Relaxed point defects in BaTiTeO6 (P-31c)

Each is one defect in a periodic cell, named by the atoms that it adds and removes. Nearby atoms may have rearranged, and its site needn't be the most stable one. Unless it was free, the lattice is the bulk crystal's, which may come from another functional.

O in place of one Te atom (Ba8O49Te7Ti8, charge +1, atomic moments summing to 0.9 μB), loosely relaxed in r2SCAN:
72
Lattice="10.4658 0 0 5.2329 9.0636 0 0 0 11.4913" pbc="T T T"
O 3.019 0.866 1.405
O 4.153 1.593 1.74
O 6.795 6.13 1.693
O 9.502 7.376 1.746
O 12.752 8.975 1.651
O 9.436 1.887 1.766
O 6.768 2.584 1.757
O 12.07 6.248 1.834
O 4.283 7.072 1.752
O 9.743 4.724 1.885
O 11.933 2.862 1.967
O 4.478 4.362 2.02
O 2.42 0.198 2.532
Ti 7.803 7.364 2.689
Te 7.848 1.439 2.782
Te 5.237 5.863 2.901
Te 10.502 6.204 2.902
Ti 13.203 7.515 2.919
Ti 10.189 3.237 2.973
O 2.082 2.566 3.178
Ti 5.12 2.807 3.203
O 8.642 0.02 3.838
O 6.354 1.456 3.939
O 6.275 7.239 3.859
O 11.512 7.452 3.934
O 8.717 2.757 3.981
O 5.968 4.497 3.992
O 8.911 6.567 4.003
O 11.524 2.243 4.114
O 10.897 4.746 4.064
O 3.739 6.275 4.051
O 4.111 2.47 4.545
Ba 5.032 0.061 5.756
Ba 2.614 4.38 5.757
Ba 7.931 4.644 5.813
Ba 5.275 8.962 5.774
O 9.503 1.673 7.528
O 6.823 2.836 7.534
O 9.953 4.365 7.528
O 12.08 6.228 7.522
O 6.776 6.359 7.49
O 9.395 7.155 7.482
O 14.595 7.339 7.524
O 7.393 9.005 7.5
O 12.397 9.012 7.502
O 4.288 1.78 7.607
O 1.616 2.667 7.574
O 4.619 4.519 7.568
Ti 7.83 1.494 8.523
Te 10.514 2.9 8.649
Ti 10.445 5.92 8.619
Ti 5.194 6.084 8.627
Te 7.864 7.498 8.613
Te 13.002 7.525 8.587
Ti 2.691 1.447 8.705
Te 5.246 3.063 8.651
O 6.298 1.887 9.74
O 8.946 2.634 9.716
O 11.035 4.399 9.749
O 5.768 4.565 9.745
O 8.789 6.183 9.668
O 14.062 6.376 9.731
O 11.455 7.213 9.695
O 6.274 7.348 9.697
O 8.516 8.943 9.711
O 13.501 9.014 9.708
O 1.039 1.667 9.762
O 3.698 2.75 9.777
Ba 5.459 0.016 11.405
Ba 7.84 4.295 11.438
Ba 2.71 4.574 11.486
Ba 15.476 9.01 11.45

O in place of one Te atom (Ba8O49Te7Ti8, charge -1, atomic moments summing to 0.8 μB), loosely relaxed in r2SCAN:
72
Lattice="10.4658 0 0 5.2329 9.0636 0 0 0 11.4913" pbc="T T T"
Ba 7.868 4.532 0.016
Ba 10.298 9.021 0.027
Ba 0.146 0.147 0.051
Ba 2.651 4.403 0.054
O 7.539 8.781 1.434
O 4.317 2.052 1.515
O 11.795 2.683 1.46
O 7.196 0.066 1.815
O 9.342 1.719 1.754
O 6.799 2.793 1.844
O 12.036 6.242 1.801
O 4.265 7.297 1.778
O 9.558 7.267 1.821
O 4.589 4.587 1.893
O 9.782 4.595 1.855
O 6.824 6.127 1.88
Ti 10.597 2.995 2.646
Ti 7.829 7.656 2.69
Ti 13.07 7.55 2.791
Te 7.849 1.512 2.935
Ti 5.205 3.013 2.892
Te 5.226 6.068 2.933
Te 10.465 6.025 2.954
O 2.61 1.492 3.556
O 11.124 4.51 3.913
O 6.203 7.364 3.922
O 8.385 0 3.977
O 6.257 1.758 4
O 8.903 2.668 4.009
O 14.122 6.361 3.993
O 11.535 7.243 3.998
O 2.923 0.186 4.114
O 1.327 1.884 4.091
O 3.586 2.428 4.106
O 5.659 4.542 4.082
O 8.976 6.404 4.08
Ba 10.418 0.008 5.704
Ba 7.889 4.526 5.666
Ba 13.092 4.595 5.708
Ba 10.489 8.993 5.707
O 4.264 1.764 7.484
O 9.479 1.813 7.506
O 6.827 2.779 7.523
O 12.039 2.81 7.474
O 4.669 4.483 7.514
O 9.889 4.537 7.511
O 6.845 6.292 7.518
O 12.068 6.347 7.512
O 9.393 7.314 7.517
O 14.65 7.286 7.508
O 7.247 9.024 7.48
O 12.538 9.042 7.511
Ti 2.616 1.518 8.532
Ti 7.873 1.51 8.63
Te 5.25 2.999 8.597
Te 10.475 3.054 8.583
Ti 5.216 6.019 8.624
Ti 10.461 6.076 8.624
Te 7.815 7.552 8.594
Te 13.092 7.56 8.614
O 11.481 1.818 9.648
O 6.238 1.758 9.698
O 3.669 2.748 9.66
O 8.917 2.795 9.695
O 5.798 4.482 9.711
O 11.04 4.532 9.692
O 14.044 6.279 9.685
O 8.84 6.354 9.718
O 6.255 7.306 9.697
O 11.506 7.359 9.693
O 13.715 9.033 9.687
O 8.377 9.05 9.66

O in place of one Te atom (Ba8O49Te7Ti8, charge -3, atomic moments summing to 0.9 μB), loosely relaxed in r2SCAN:
72
Lattice="10.4658 0 0 5.2329 9.0636 0 0 0 11.4913" pbc="T T T"
Ba 7.905 4.428 0.109
Ba 2.685 4.635 0.083
Ba 5.273 8.967 0.101
Ba 4.997 0.233 0.191
O 7.566 8.832 1.206
O 6.72 6.176 1.621
O 6.734 2.595 1.705
O 4.122 7.113 1.671
O 9.588 7.299 1.692
O 12.528 8.987 1.712
O 9.464 1.707 1.795
O 1.596 2.574 1.773
O 9.953 4.536 1.776
O 3.847 2.089 1.879
O 12.066 6.181 1.871
O 4.517 4.468 1.978
O 2.658 2.175 2.613
Ti 7.828 7.805 2.633
Te 7.833 1.443 2.764
Te 5.255 6.016 2.8
Te 10.406 6.054 2.853
Ti 13.086 7.488 2.939
Ti 10.461 2.97 3.104
Ti 5.194 3.003 3.226
O 6.116 7.429 3.701
O 8.526 0.009 3.874
O 6.312 1.542 3.916
O 8.664 2.78 3.878
O 8.828 6.312 3.862
O 11.43 7.324 3.949
O 8.159 9 3.918
O 5.991 4.645 3.957
O 3.707 6.271 3.995
O 10.927 4.652 4.057
O 11.313 2.186 4.389
O 4.149 2.696 4.571
Ba 0.212 0.006 5.576
Ba 4.87 0.105 5.563
Ba 12.979 4.364 5.657
Ba 8.031 4.601 5.671
O 9.51 1.754 7.52
O 6.822 2.852 7.549
O 9.99 4.451 7.537
O 6.832 6.311 7.46
O 9.434 7.214 7.491
O 14.636 7.359 7.511
O 7.372 9.019 7.498
O 12.422 9.052 7.527
O 4.28 1.78 7.614
O 1.635 2.73 7.597
O 4.595 4.499 7.576
O 12.115 6.274 7.56
Ti 7.855 1.513 8.555
Te 10.51 2.967 8.646
Ti 5.199 6.076 8.561
Te 7.872 7.498 8.577
Te 13.054 7.584 8.605
Ti 2.675 1.467 8.691
Te 5.258 3.05 8.666
Ti 10.499 6.006 8.662
O 6.284 7.329 9.637
O 1.02 1.713 9.742
O 6.281 1.828 9.739
O 8.929 2.752 9.703
O 11.074 4.46 9.748
O 5.799 4.556 9.732
O 8.815 6.222 9.666
O 14.072 6.354 9.699
O 11.484 7.332 9.717
O 8.495 8.958 9.672
O 13.671 9.054 9.67
O 3.709 2.737 9.807

O in place of one Te atom (Ba8O49Te7Ti8, charge -5, atomic moments summing to 0.9 μB), loosely relaxed in r2SCAN:
72
Lattice="10.4658 0 0 5.2329 9.0636 0 0 0 11.4913" pbc="T T T"
Ba 0.312 0.095 0.19
Ba 2.691 4.247 0.24
Ba 7.879 4.461 0.181
Ba 4.88 0.363 0.345
O 11.464 2.539 1.041
O 7.731 8.825 1.35
O 4.025 2.35 1.625
O 9.225 1.633 1.668
O 6.731 2.713 1.682
O 9.982 4.613 1.656
O 6.815 6.255 1.684
O 9.787 7.286 1.813
O 12.241 6.208 1.884
O 14.77 7.475 1.869
O 12.334 9.052 1.901
O 4.495 4.812 1.969
Ti 10.594 2.884 2.518
Te 7.727 1.603 2.846
Ti 8.075 7.818 2.781
Te 10.58 5.952 2.89
Te 5.387 6.184 2.904
Ti 13.142 7.609 2.89
Ti 4.92 3.088 2.976
O 1.734 2.001 3.486
O 8.751 2.894 3.767
O 11.226 4.382 3.785
O 11.015 1.454 3.885
O 9.031 6.12 3.937
O 6.376 7.496 3.861
O 8.325 0.15 4.029
O 6.211 1.815 3.97
O 5.969 4.758 3.985
O 8.641 8.904 4.014
O 3.887 6.582 4.141
O 11.621 7.083 4.111
O 3.869 3.005 4.385
Ba 5.257 0.018 5.569
Ba 7.903 4.484 5.587
Ba 13.104 4.729 5.602
Ba 5.094 8.753 5.693
O 4.296 1.703 7.512
O 9.495 1.763 7.477
O 1.617 2.798 7.458
O 6.839 2.758 7.549
O 9.908 4.502 7.522
O 6.812 6.246 7.536
O 9.409 7.255 7.529
O 7.245 8.967 7.463
O 4.645 4.445 7.58
O 12.068 6.308 7.615
O 14.608 7.195 7.601
O 12.564 8.993 7.561
Ti 2.629 1.456 8.491
Ti 7.896 1.474 8.645
Te 5.254 2.954 8.618
Te 10.502 3.006 8.558
Te 7.829 7.496 8.586
Ti 5.202 5.972 8.721
Ti 10.461 6.03 8.71
Te 13.064 7.525 8.718
O 1.012 1.715 9.575
O 8.411 8.994 9.63
O 6.256 1.717 9.703
O 3.677 2.678 9.681
O 8.94 2.764 9.672
O 11.085 4.465 9.69
O 8.794 6.252 9.706
O 6.255 7.291 9.692
O 13.741 9.008 9.733
O 5.805 4.428 9.758
O 14.04 6.244 9.789
O 11.465 7.352 9.769

Ba in place of one O atom (Ba9O47Te8Ti8, charge +2), loosely relaxed in r2SCAN:
72
Lattice="10.4658 0 0 5.2329 9.0636 0 0 0 11.4913" pbc="T T T"
Ba 0.094 0.086 0.024
Ba 10.34 8.867 0.016
O 9.302 1.75 1.676
O 1.608 2.485 1.658
O 6.75 2.782 1.734
O 10.124 4.538 1.661
O 4.542 4.555 1.74
O 7.198 0.041 1.835
O 4.153 1.603 1.806
O 6.816 6.176 1.768
O 9.572 7.132 1.844
O 4.307 7.334 1.81
O 7.328 8.879 1.803
O 12.178 6.26 1.863
Ti 10.477 2.927 2.56
Te 7.756 1.584 2.847
Ti 5.103 2.968 2.777
Te 5.227 5.986 2.822
Te 2.587 1.324 2.893
Te 10.622 5.937 2.945
Ti 7.961 7.372 2.881
Ti 13.131 7.634 2.879
O 0.92 1.533 3.837
O 8.774 2.92 3.771
O 3.471 2.652 3.94
O 11.181 4.362 3.91
O 8.418 0.171 3.995
O 6.223 1.828 3.963
O 5.524 4.476 3.982
O 9.024 6.089 3.99
O 6.436 6.929 4.037
O 11.572 7.184 4.049
O 8.412 8.937 4.015
O 3.815 6.514 4.053
Ba 5.306 8.446 5.64
Ba 5.375 0.014 5.752
Ba 10.257 2.738 5.799
Ba 2.957 4.712 5.751
Ba 7.405 4.793 5.764
O 5 4.533 7.418
O 9.727 4.71 7.365
O 11.938 6.386 7.405
O 6.695 6.652 7.422
O 14.522 7.19 7.493
O 9.281 7.555 7.472
O 1.851 0.263 7.58
O 4.387 1.859 7.561
O 12.165 3.009 7.621
O 7.372 0.053 7.672
O 7.085 2.725 7.802
Ti 10.235 6.118 8.409
Ti 2.694 1.768 8.619
Te 5.374 3.096 8.638
Te 12.979 7.466 8.615
Te 7.734 7.799 8.585
Ti 5.224 6.101 8.701
Te 10.41 2.991 8.928
Ti 7.707 1.373 9.132
O 13.991 6.144 9.614
O 8.67 6.481 9.608
O 3.123 0.142 9.709
O 3.777 3.019 9.665
O 5.965 4.587 9.695
O 11.417 7.248 9.664
O 6.159 7.451 9.678
O 10.623 4.632 9.794
O 6.11 1.766 9.92
O 13.614 8.814 9.88
O 1.256 2.115 9.992
O 8.926 2.388 10.15
Ba 12.911 4.493 11.451
Ba 7.972 4.617 11.474

Ba in place of one O atom (Ba9O47Te8Ti8, charge +4), loosely relaxed in r2SCAN:
72
Lattice="10.4658 0 0 5.2329 9.0636 0 0 0 11.4913" pbc="T T T"
Ba 7.894 4.488 0.021
Ba 0.042 0.044 0.052
Ba 2.638 4.5 0.123
Ba 10.437 9.035 0.102
O 9.283 1.836 1.607
O 1.567 2.564 1.72
O 6.689 2.654 1.668
O 4.666 4.508 1.727
O 10.05 4.625 1.725
O 6.88 6.177 1.75
O 4.066 1.625 1.83
O 4.327 7.256 1.798
O 7.241 8.926 1.845
O 12.524 9.03 1.813
O 9.641 7.265 1.928
O 12.203 6.216 1.956
Ti 10.424 3.01 2.589
Te 7.768 1.543 2.799
Ti 5.103 2.907 2.826
Te 5.29 5.948 2.814
Ti 7.973 7.425 2.848
Te 2.505 1.372 2.938
Ti 13.187 7.593 2.942
Te 10.618 5.986 3.013
O 8.694 2.944 3.732
O 11.316 1.617 3.905
O 6.226 1.737 3.922
O 8.503 0.185 3.97
O 3.462 2.659 3.978
O 5.561 4.43 3.98
O 11.063 4.374 4.002
O 6.485 6.875 4.028
O 9.037 6.207 4.056
O 3.891 6.485 4.068
O 11.644 7.174 4.132
O 8.292 8.978 4.064
Ba 5.393 8.405 5.589
Ba 5.233 0.009 5.675
Ba 2.843 4.715 5.659
Ba 7.393 4.841 5.696
Ba 9.957 2.589 5.827
O 4.866 4.518 7.395
O 6.948 2.673 7.529
O 11.933 6.278 7.526
O 6.683 6.592 7.454
O 14.526 7.175 7.455
O 9.25 7.488 7.531
O 12.559 9.047 7.504
O 4.294 1.778 7.581
O 11.972 2.886 7.635
O 1.839 0.207 7.659
O 9.881 4.517 7.711
Te 5.342 3.076 8.546
Ti 10.266 6.293 8.598
Te 13.01 7.47 8.569
Te 7.671 7.726 8.64
Ti 2.735 1.624 8.735
Ti 5.176 6.058 8.687
Ti 7.698 1.343 8.794
Te 10.757 3.381 8.994
O 9.21 2.39 9.259
O 5.984 4.546 9.602
O 13.959 6.179 9.635
O 11.389 7.466 9.608
O 3.786 2.977 9.651
O 8.652 6.455 9.687
O 6.115 7.398 9.71
O 13.651 8.897 9.71
O 3.105 0.086 9.779
O 6.232 1.81 9.786
O 1.312 2.231 10.069
O 10.792 4.861 10.081

Ba in place of one O atom (Ba9O47Te8Ti8, charge +3, atomic moments summing to 0.8 μB), loosely relaxed in r2SCAN:
72
Lattice="10.4658 0 0 5.2329 9.0636 0 0 0 11.4913" pbc="T T T"
Ba 0.094 0.071 0.03
Ba 13.01 4.483 0.031
Ba 7.94 4.58 0.009
Ba 10.345 8.917 0.058
O 9.28 1.783 1.633
O 1.592 2.49 1.66
O 6.727 2.759 1.722
O 4.587 4.551 1.746
O 10.107 4.561 1.679
O 7.206 0.025 1.831
O 4.13 1.619 1.816
O 6.836 6.181 1.775
O 4.315 7.317 1.806
O 7.32 8.884 1.812
O 12.19 6.245 1.89
O 9.595 7.161 1.88
Ti 10.46 2.942 2.543
Te 7.751 1.578 2.831
Ti 5.098 2.959 2.803
Te 5.247 5.985 2.828
Te 2.563 1.333 2.902
Ti 7.973 7.382 2.889
Ti 13.145 7.627 2.885
Te 10.628 5.943 2.969
O 8.754 2.929 3.749
O 0.891 1.541 3.838
O 3.454 2.657 3.95
O 11.16 4.353 3.933
O 8.441 0.183 3.979
O 6.222 1.817 3.96
O 5.509 4.472 4.003
O 9.038 6.108 4.021
O 8.381 8.95 4.031
O 3.842 6.528 4.06
O 6.459 6.908 4.05
O 11.601 7.173 4.077
Ba 5.314 8.43 5.621
Ba 5.327 0.008 5.721
Ba 2.935 4.728 5.704
Ba 7.39 4.784 5.741
Ba 10.195 2.703 5.775
O 4.951 4.526 7.404
O 6.699 6.61 7.438
O 4.326 1.835 7.549
O 11.925 6.342 7.459
O 14.524 7.161 7.469
O 9.276 7.488 7.49
O 7.371 0.027 7.592
O 1.854 0.234 7.593
O 12.095 3.01 7.641
O 9.747 4.562 7.605
O 7.013 2.684 7.674
Ti 10.267 6.19 8.53
Te 5.348 3.08 8.592
Te 13.002 7.472 8.59
Te 7.714 7.764 8.596
Ti 2.698 1.707 8.661
Ti 5.21 6.076 8.7
Te 10.54 3.172 8.931
Ti 7.689 1.369 8.993
O 13.981 6.166 9.627
O 11.413 7.356 9.641
O 3.117 0.124 9.715
O 3.772 2.992 9.655
O 5.966 4.555 9.659
O 8.686 6.497 9.666
O 6.151 7.425 9.685
O 13.654 8.863 9.792
O 6.13 1.754 9.851
O 8.944 2.504 9.869
O 10.761 4.73 9.918
O 1.265 2.136 10.008

Ti in place of one O atom (Ba8O47Te8Ti9, charge +2), loosely relaxed in r2SCAN:
72
Lattice="10.4658 0 0 5.2329 9.0636 0 0 0 11.4913" pbc="T T T"
Ba 7.951 4.614 0.065
Ba 10.302 8.885 0.068
Ba 10.527 0.273 0.441
O 4.201 1.782 1.737
O 1.55 2.556 1.717
O 7.181 0.178 1.804
O 6.814 2.937 1.844
O 10.018 4.478 1.77
O 4.49 4.684 1.78
O 6.714 6.3 1.812
O 12.018 6.351 1.756
O 9.399 7.09 1.756
O 14.656 7.444 1.825
O 7.444 8.985 1.753
O 9.29 1.872 1.865
Te 2.663 1.438 2.845
Ti 5.125 3.141 2.788
Ti 12.968 7.668 2.823
Te 7.728 1.655 2.944
Te 10.481 5.972 2.877
Te 5.134 6.134 2.879
Ti 10.491 2.985 2.972
Ti 7.88 7.461 2.951
O 1.065 1.644 3.928
O 3.546 2.741 3.91
O 11.387 7.276 3.937
O 6.2 1.996 4.03
O 11.147 4.521 3.953
O 5.558 4.646 4.003
O 8.894 6.149 3.967
O 14.085 6.525 4.013
O 6.244 7.269 4.005
O 8.498 9.041 3.958
O 8.138 0.13 4.051
O 8.871 2.748 4.086
Ba 15.518 9.017 5.424
Ba 5.451 0.066 5.702
Ba 2.756 4.524 5.673
Ba 7.583 4.526 5.709
O 4.08 1.739 7.331
O 9.832 4.739 7.311
O 11.999 2.837 7.407
O 4.853 4.653 7.406
O 12.222 6.347 7.457
O 9.547 7.429 7.457
O 4.43 7.611 7.637
O 6.933 8.912 7.551
O 7.059 2.624 7.653
O 7.04 6.248 7.712
O 12.604 9.06 7.694
Te 10.231 3.045 8.27
Ti 2.614 1.658 8.425
Ti 10.569 6.016 8.5
Te 5.211 2.963 8.626
Te 13.164 7.522 8.626
Te 8.053 7.573 8.576
Ti 5.352 5.871 8.662
Ti 5.437 8.868 8.805
Ti 7.723 1.533 8.98
O 3.289 0.05 9.52
O 11.207 1.429 9.457
O 10.986 4.371 9.465
O 3.369 2.779 9.641
O 3.657 6.215 9.598
O 9.007 6.404 9.723
O 11.648 7.27 9.737
O 14.125 8.973 9.672
O 8.874 2.761 9.804
O 5.837 4.607 9.842
O 6.299 7.569 9.757
O 6.24 1.596 9.951
Ba 12.924 4.531 11.464

Ti in place of one O atom (Ba8O47Te8Ti9, charge +4), loosely relaxed in r2SCAN:
72
Lattice="10.4658 0 0 5.2329 9.0636 0 0 0 11.4913" pbc="T T T"
Ba 12.895 4.297 0.093
Ba 7.983 4.364 0.062
Ba 10.589 9.045 0.054
Ba 10.356 0.147 0.152
O 6.721 6.166 1.648
O 9.446 7.164 1.598
O 14.654 7.286 1.71
O 1.961 0.012 1.766
O 7.359 0.13 1.839
O 4.119 1.684 1.825
O 4.517 4.48 1.755
O 9.991 4.471 1.839
O 12.066 6.303 1.753
O 1.583 2.704 1.991
O 6.862 2.808 1.991
O 9.38 1.875 2.157
Ti 7.822 7.455 2.6
Te 5.132 5.997 2.747
Te 10.491 6.04 2.814
Ti 5.135 2.971 2.877
Ti 13.059 7.595 2.873
Te 2.586 1.392 2.977
Te 7.779 1.525 3.093
Ti 10.555 3.048 3.133
O 8.895 6.297 3.814
O 6.257 7.126 3.844
O 14.128 6.395 3.95
O 11.394 7.366 3.864
O 8.344 8.901 3.928
O 5.55 4.54 3.965
O 11.069 4.642 4.049
O 8.347 0.033 4.129
O 1.044 1.69 4.143
O 6.202 1.756 4.114
O 3.624 2.549 4.092
O 8.745 2.761 4.511
Ba 7.375 5.364 5.537
Ba 2.799 4.522 5.666
Ba 5.307 8.723 5.692
Ba 10.271 8.982 5.655
Ti 8.609 2.803 6.403
O 9.551 4.22 7.056
O 8.985 1.277 7.23
O 11.759 6.251 7.3
O 9.135 7.161 7.325
O 6.483 6.72 7.445
O 4.831 4.552 7.533
O 14.289 7.156 7.549
O 2.109 0.179 7.635
O 7.124 2.941 7.569
O 4.727 1.715 7.738
O 2.184 2.851 7.73
Ti 10.075 5.756 8.333
Te 7.745 7.639 8.595
Te 10.961 2.659 8.669
Te 5.444 3.197 8.703
Ti 5.164 6.16 8.741
Te 12.781 7.043 8.682
Ti 3.081 1.508 8.79
Ti 7.968 1.469 8.902
O 10.892 4.385 9.449
O 8.566 6.083 9.434
O 13.084 8.755 9.417
O 11.144 6.981 9.596
O 6.007 4.731 9.694
O 6.177 7.486 9.73
O 8.687 8.87 9.692
O 13.909 6.064 9.79
O 6.485 2.088 9.862
O 3.993 2.855 9.867
O 1.546 1.861 10.042
O 9.17 2.132 9.981

Ti in place of one O atom (Ba8O47Te8Ti9, charge +6), loosely relaxed in r2SCAN:
72
Lattice="10.4658 0 0 5.2329 9.0636 0 0 0 11.4913" pbc="T T T"
Ba 10.472 0.045 0.076
Ba 5.207 0.203 0.069
Ba 2.645 4.276 0.177
Ba 7.895 4.514 0.16
O 12.667 9.033 1.664
O 1.986 0.101 1.83
O 9.374 2 1.815
O 6.89 6.26 1.829
O 9.58 7.348 1.779
O 4.038 1.873 1.898
O 6.66 2.65 1.894
O 4.634 4.592 1.948
O 12.174 6.191 1.904
O 4.372 7.32 1.865
O 11.965 2.852 2.025
O 9.856 4.621 1.968
Te 7.842 1.472 2.701
Ti 7.923 7.624 2.776
Te 10.536 6.119 2.932
Ti 13.18 7.496 2.873
Te 2.495 1.548 3.018
Te 5.345 6.07 2.965
Ti 5.051 3.088 3.071
Ti 10.447 3.13 3.138
O 3.095 0.067 4.02
O 8.327 0.212 4.043
O 9.046 6.565 4.041
O 6.426 7.208 4.049
O 11.601 7.321 3.996
O 11.361 1.728 4.108
O 3.489 2.795 4.119
O 5.826 4.553 4.085
O 3.824 6.474 4.092
O 6.137 1.681 4.231
O 8.589 2.721 4.241
O 10.95 4.645 4.159
Ti 7.47 1.728 5.432
Ba 13.138 4.783 5.747
Ba 7.93 5.128 5.785
Ba 5.337 8.741 5.822
Ba 10.116 8.657 5.756
O 7.707 0.302 6.668
O 6.997 2.691 7.019
O 4.782 4.456 7.446
O 4.424 1.673 7.523
O 6.706 6.564 7.532
O 2.099 0.089 7.626
O 1.847 2.934 7.583
O 11.851 6.373 7.64
O 14.457 7.011 7.588
O 9.959 4.525 7.667
O 9.28 7.238 7.714
O 9.591 1.889 8.11
Ti 7.896 1.218 8.238
Te 5.397 3.006 8.472
Ti 2.838 1.539 8.695
Te 10.829 3.174 8.661
Ti 5.293 5.964 8.665
Te 7.726 7.655 8.765
Ti 10.247 6.068 8.906
Te 13.054 7.111 8.863
O 6.544 1.791 9.398
O 13.483 8.846 9.411
O 6.167 4.438 9.484
O 3.985 2.74 9.73
O 3.167 0.018 9.848
O 1.227 1.976 9.844
O 6.138 7.362 9.776
O 3.681 6.035 9.905
O 8.651 6.366 9.88
O 10.712 4.451 10.04
O 11.502 7.1 9.982

Ti in place of one O atom (Ba8O47Te8Ti9, charge +3, atomic moments summing to 0.9 μB), loosely relaxed in r2SCAN:
72
Lattice="10.4658 0 0 5.2329 9.0636 0 0 0 11.4913" pbc="T T T"
Ba 12.918 4.521 0.015
Ba 7.958 4.629 0.102
Ba 10.291 8.886 0.103
Ba 10.541 0.256 0.463
O 4.21 1.798 1.736
O 1.554 2.544 1.714
O 12.017 6.349 1.75
O 9.392 7.063 1.737
O 7.479 8.986 1.739
O 7.171 0.181 1.806
O 6.819 2.943 1.849
O 10.033 4.462 1.758
O 4.491 4.69 1.785
O 6.705 6.314 1.803
O 14.648 7.444 1.824
O 9.29 1.861 1.866
Te 2.676 1.438 2.846
Ti 5.13 3.15 2.797
Ti 12.962 7.669 2.82
Te 7.727 1.655 2.946
Te 10.481 5.96 2.868
Te 5.132 6.141 2.881
Ti 7.886 7.461 2.944
Ti 10.494 2.97 2.97
O 1.073 1.631 3.922
O 3.552 2.739 3.919
O 11.387 7.259 3.933
O 6.206 2.012 4.04
O 11.139 4.51 3.951
O 5.554 4.659 4.014
O 8.896 6.145 3.957
O 14.09 6.542 4.02
O 6.251 7.275 4
O 8.512 9.037 3.951
O 8.116 0.126 4.057
O 8.88 2.733 4.092
Ba 15.507 9.016 5.41
Ba 2.744 4.55 5.633
Ba 5.449 0.051 5.665
Ba 7.606 4.537 5.67
O 9.857 4.727 7.299
O 4.197 1.785 7.402
O 12.043 2.804 7.41
O 9.536 7.409 7.448
O 4.813 4.567 7.466
O 12.23 6.361 7.458
O 6.948 8.927 7.566
O 7.37 0.026 7.696
O 6.922 2.68 7.679
O 7.009 6.235 7.727
O 4.439 7.602 7.654
Te 10.25 3.043 8.256
Ti 2.625 1.641 8.436
Ti 10.576 6.014 8.497
Te 5.201 2.98 8.63
Te 13.16 7.538 8.627
Te 8.054 7.555 8.578
Ti 5.334 5.873 8.681
Ti 5.443 8.875 8.817
Ti 7.684 1.543 8.985
O 3.294 0.045 9.514
O 11.243 1.445 9.463
O 10.997 4.354 9.457
O 3.484 2.819 9.616
O 3.665 6.234 9.612
O 9.008 6.388 9.717
O 11.643 7.287 9.729
O 14.115 9.014 9.66
O 8.833 2.759 9.762
O 5.808 4.494 9.809
O 6.288 7.554 9.757
O 6.115 1.669 9.887

Ti in place of one O atom (Ba8O47Te8Ti9, charge +1, atomic moments summing to 0.9 μB), loosely relaxed in r2SCAN:
72
Lattice="10.4658 0 0 5.2329 9.0636 0 0 0 11.4913" pbc="T T T"
Ba 7.951 4.63 0.023
Ba 10.31 8.864 0.031
Ba 10.531 0.199 0.396
O 4.228 1.775 1.735
O 1.571 2.575 1.715
O 7.455 9.001 1.745
O 7.169 0.155 1.822
O 6.847 2.924 1.836
O 9.994 4.468 1.778
O 4.502 4.677 1.77
O 6.699 6.33 1.79
O 12.002 6.333 1.783
O 9.394 7.089 1.761
O 14.622 7.427 1.829
O 9.32 1.812 1.874
Te 2.683 1.449 2.838
Ti 5.154 3.142 2.774
Te 7.744 1.633 2.941
Te 10.458 5.962 2.891
Te 5.129 6.133 2.872
Ti 7.87 7.473 2.947
Ti 12.95 7.648 2.859
Ti 10.499 2.971 2.953
O 1.092 1.657 3.928
O 3.573 2.751 3.899
O 6.216 1.995 4.023
O 11.123 4.511 3.963
O 5.605 4.652 3.979
O 8.862 6.141 3.962
O 14.078 6.488 4.016
O 6.221 7.299 3.982
O 11.36 7.267 3.959
O 8.506 9.045 3.951
O 8.13 0.112 4.069
O 8.887 2.72 4.082
Ba 15.529 9.049 5.449
Ba 5.453 0.097 5.741
Ba 2.732 4.494 5.711
Ba 7.6 4.485 5.739
O 4.06 1.794 7.315
O 9.812 4.676 7.349
O 11.984 2.846 7.409
O 4.81 4.654 7.418
O 9.646 7.346 7.424
O 12.267 6.299 7.498
O 6.851 9.016 7.532
O 7.021 2.59 7.62
O 7.015 6.216 7.645
O 4.401 7.621 7.626
O 12.55 9.028 7.705
Te 10.234 3 8.311
Ti 2.6 1.668 8.448
Ti 10.585 5.986 8.519
Te 8.108 7.576 8.549
Te 5.182 3.004 8.614
Ti 5.387 5.918 8.637
Te 13.172 7.516 8.649
Ti 5.42 8.928 8.767
Ti 7.689 1.519 8.976
O 3.358 0.127 9.499
O 11.223 1.475 9.529
O 10.985 4.327 9.499
O 3.354 2.847 9.627
O 3.693 6.237 9.628
O 9.087 6.409 9.744
O 6.264 7.624 9.718
O 14.065 8.993 9.686
O 8.824 2.774 9.797
O 5.874 4.651 9.821
O 11.669 7.233 9.773
O 6.232 1.598 9.969
Ba 12.916 4.573 11.424
